Relaxed point defects in SnHg2Se4 (I-4)

Each is one defect in a periodic cell, named by the atoms that it adds and removes. Nearby atoms may have rearranged, and its site needn't be the most stable one. Unless it was free, the lattice is the bulk crystal's, which may come from another functional.

One interstitial H atom (HHg16Se32Sn8, charge +1), loosely relaxed in r2SCAN+rVV10:
57
Lattice="-11.6413 0 0 0 -11.6413 0 -5.8207 -5.8207 11.6204" pbc="T T T"
Se -4.149 -10.503 1.566
Se -10.041 -10.404 1.596
Se -7.472 -6.953 1.561
Se -1.633 -6.97 1.567
Se -10.014 -4.623 1.596
Se -4.217 -4.6 1.594
Se -1.629 -1.151 1.573
Se -7.441 -1.149 1.575
Hg -5.595 -8.535 2.355
Hg -11.677 -2.904 2.743
Hg -11.677 -8.684 2.826
Hg -5.844 -2.877 2.825
Se -4.125 -12.952 4.194
Se -9.972 -12.938 4.213
H -8.465 -11.212 4.156
Se -13.378 -10.268 4.185
Se -9.956 -7.127 4.208
Se -4.179 -7.139 4.204
Se -13.348 -4.448 4.184
Se -7.561 -4.437 4.196
Se -7.376 -10.173 4.345
Sn -8.748 -14.517 5.814
Sn -2.923 -14.542 5.796
Hg -11.737 -11.645 5.755
Sn -2.934 -8.696 5.789
Hg -11.681 -5.791 5.769
Hg -5.894 -5.815 5.753
Hg -5.716 -11.767 5.925
Sn -8.856 -8.663 5.898
Se -12.959 -13.362 7.414
Se -10.419 -9.948 7.415
Se -4.531 -9.882 7.397
Se -12.958 -7.518 7.393
Se -7.153 -7.535 7.419
Se -10.365 -4.069 7.381
Se -4.55 -4.096 7.358
Se -7.155 -13.369 7.465
Hg -14.551 -11.605 8.642
Hg -14.57 -5.782 8.63
Hg -8.752 -11.602 8.692
Hg -8.751 -5.764 8.659
Se -12.855 -15.853 10.004
Se -7.017 -15.851 9.998
Se -16.274 -13.174 10.001
Se -10.479 -13.18 10.036
Se -12.885 -9.991 9.998
Se -7.033 -10.02 10.01
Se -16.279 -7.351 10.012
Se -10.445 -7.375 9.995
Hg -14.59 -14.545 11.537
Hg -8.705 -14.504 11.531
Sn -5.828 -17.422 11.618
Sn -5.83 -11.605 11.607
Sn -11.668 -11.548 11.591
Hg -14.595 -8.684 11.58
Hg -8.755 -8.708 11.568
Sn -11.657 -5.808 11.586

One interstitial H atom (HHg16Se32Sn8, charge -1), loosely relaxed in r2SCAN+rVV10:
57
Lattice="-11.6413 0 0 0 -11.6413 0 -5.8207 -5.8207 11.6204" pbc="T T T"
Sn -5.841 -5.859 0.053
Sn -0.109 -0.13 0.141
Se -4.178 -10.465 1.602
Se -9.96 -10.388 1.561
Se -7.454 -7.068 1.592
Se -1.609 -6.987 1.573
Se -9.984 -4.647 1.569
Se -4.254 -4.64 1.626
Se -7.431 -1.17 1.551
Se -1.986 -1.634 1.879
Hg -11.598 -8.729 2.748
Hg -5.829 -8.766 2.85
Hg -5.863 -2.879 2.848
H -2.948 -2.449 2.759
Hg -11.641 -3.052 2.88
Se -9.96 -13.015 4.173
Se -13.343 -10.29 4.165
Se -4.128 -7.166 4.204
Se -9.94 -7.136 4.211
Se -7.525 -4.492 4.229
Se -7.526 -10.312 4.265
Se -4.278 -12.947 4.402
Se -13.365 -4.555 4.355
Hg -11.662 -11.653 5.719
Sn -8.733 -14.545 5.813
Sn -14.519 -8.718 5.797
Sn -8.737 -8.701 5.813
Hg -5.809 -5.828 5.798
Sn -14.573 -14.547 5.87
Hg -11.588 -5.849 5.855
Hg -5.889 -11.547 5.968
Se -12.922 -13.343 7.418
Se -10.355 -9.936 7.367
Se -12.901 -7.586 7.412
Se -7.126 -7.535 7.422
Se -10.309 -4.1 7.418
Se -4.514 -4.128 7.44
Se -7.157 -13.382 7.454
Se -4.471 -9.843 7.452
Hg -8.784 -11.649 8.64
Hg -14.508 -11.592 8.662
Hg -14.488 -5.82 8.694
Hg -8.611 -5.71 8.756
Se -12.772 -15.857 9.986
Se -6.892 -15.82 10.021
Se -16.233 -13.181 9.988
Se -7 -10.079 9.967
Se -16.209 -7.339 9.952
Se -10.408 -7.347 9.972
Se -10.426 -13.221 10.074
Se -12.805 -10.067 10.07
Hg -14.56 -14.595 11.527
Hg -8.656 -14.61 11.542
Hg -8.807 -8.864 11.45
Hg -14.606 -8.691 11.508
Sn -11.611 -17.45 11.613
Sn -17.45 -11.639 11.609

One interstitial H atom (HHg16Se32Sn8, atomic moments summing to 0.7 μB), loosely relaxed in r2SCAN+rVV10:
57
Lattice="-11.6413 0 0 0 -11.6413 0 -5.8207 -5.8207 11.6204" pbc="T T T"
Sn -5.843 -5.874 0.019
Sn -0.001 -5.834 0.004
Sn -5.826 -0.009 0
Sn -0.019 -0.015 0.024
Se -4.202 -10.482 1.601
Se -10.002 -10.433 1.621
Se -7.449 -7.06 1.598
Se -1.62 -7.027 1.579
Se -10.013 -4.661 1.596
Se -4.234 -4.707 1.641
Se -7.452 -1.203 1.571
Se -1.747 -1.411 1.719
Hg -11.624 -8.719 2.827
Hg -5.886 -2.963 2.773
H -2.803 -12.966 2.907
Hg -5.83 -8.759 2.858
Hg -11.633 -3.034 2.957
Se -9.944 -13.018 4.204
Se -4.167 -13.033 4.24
Se -13.334 -10.317 4.206
Se -7.539 -10.334 4.218
Se -9.921 -7.157 4.216
Se -4.123 -7.191 4.221
Se -7.531 -4.517 4.23
Se -13.361 -4.586 4.276
Hg -11.636 -11.659 5.765
Sn -14.529 -8.746 5.821
Sn -8.729 -8.742 5.817
Hg -11.601 -5.885 5.839
Hg -5.824 -5.855 5.794
Sn -14.521 -2.957 5.838
Sn -8.723 -2.931 5.827
Hg -5.848 -11.561 5.861
Se -12.918 -13.379 7.414
Se -7.097 -13.387 7.405
Se -10.331 -9.953 7.394
Se -4.484 -9.908 7.441
Se -12.917 -7.593 7.431
Se -7.114 -7.572 7.426
Se -10.332 -4.119 7.415
Se -4.515 -4.122 7.399
Hg -14.529 -11.655 8.677
Hg -8.722 -11.676 8.65
Hg -14.536 -5.845 8.667
Hg -8.696 -5.817 8.688
Se -12.839 -15.892 10.011
Se -7.012 -15.851 9.997
Se -16.259 -13.222 10.016
Se -10.44 -13.236 10.026
Se -12.83 -10.086 10.047
Se -7.038 -10.071 10.031
Se -16.246 -7.414 9.962
Se -10.44 -7.399 10.017
Hg -14.6 -8.742 11.546
Hg -14.57 -14.586 11.578
Hg -8.731 -14.586 11.573
Hg -8.849 -8.86 11.564
